Relaxed crystal structures

Rb3BP2 (C2/c), relaxed in HSEsol:
{"group": "C2/c", "cell": {"a": 9.446, "b": 9.161, "c": 9.308, "beta": 110.47}, "sites": [["Rb", "4e", 0, 0.1538, 0.25], ["Rb", "8f", 0.2065, 0.4488, 0.9824], ["B", "4e", 0, 0.783, 0.25], ["P", "8f", 0.1236, 0.2202, 0.6449]]}

Rb2SiP2 (Ibam), relaxed in HSEsol:
{"group": "Ibam", "cell": {"a": 7.092, "b": 13.37, "c": 6.1}, "sites": [["Rb", "8j", 0.1635, 0.3534, 0], ["Si", "4a", 0, 0, 0.25], ["P", "8j", 0.1586, 0.0926, 0]]}

RbZnP (P63/mmc), relaxed in HSEsol:
{"group": "P6_3/mmc", "cell": {"a": 4.068, "c": 10.706}, "sites": [["Rb", "2a", 0, 0, 0], ["Zn", "2d", "1/3", "2/3", 0.75], ["P", "2c", "1/3", "2/3", 0.25]]}

RbCdP (P63/mmc), relaxed in HSEsol:
{"group": "P6_3/mmc", "cell": {"a": 4.369, "c": 10.604}, "sites": [["Rb", "2a", 0, 0, 0], ["Cd", "2d", "1/3", "2/3", 0.75], ["P", "2c", "1/3", "2/3", 0.25]]}

RbCu2P (Fd-3m), relaxed in HSEsol:
{"group": "Fd-3m", "origin": 2, "cell": {"a": 9.88}, "sites": [["Rb", "8b", 0.375, 0.375, 0.375], ["Cu", "16c", 0, 0, 0], ["P", "8a", 0.125, 0.125, 0.125]]}

RbHgP (P63/mmc), relaxed in HSEsol:
{"group": "P6_3/mmc", "cell": {"a": 4.358, "c": 10.567}, "sites": [["Rb", "2a", 0, 0, 0], ["Hg", "2d", "1/3", "2/3", 0.75], ["P", "2c", "1/3", "2/3", 0.25]]}

RbCdP (P-6m2), relaxed in HSEsol:
{"group": "P-6m2", "cell": {"a": 4.358, "c": 5.358}, "sites": [["Rb", "1a", 0, 0, 0], ["Cd", "1d", "1/3", "2/3", 0.5], ["P", "1f", "2/3", "1/3", 0.5]]}

RbCdP (P4/nmm), relaxed in HSEsol:
{"group": "P4/nmm", "origin": 1, "cell": {"a": 4.465, "c": 8.038}, "sites": [["Cd", "2a", 0, 0, 0], ["P", "2c", 0, 0.5, 0.1896], ["Rb", "2c", 0, 0.5, 0.6481]]}

RbCdP (I41md), relaxed in HSEsol:
{"group": "I4_1md", "cell": {"a": 4.652, "c": 15.226}, "sites": [["Rb", "4a", 0, 0, 0], ["Cd", "4a", 0, 0, 0.5829], ["P", "4a", 0, 0, 0.4142]]}
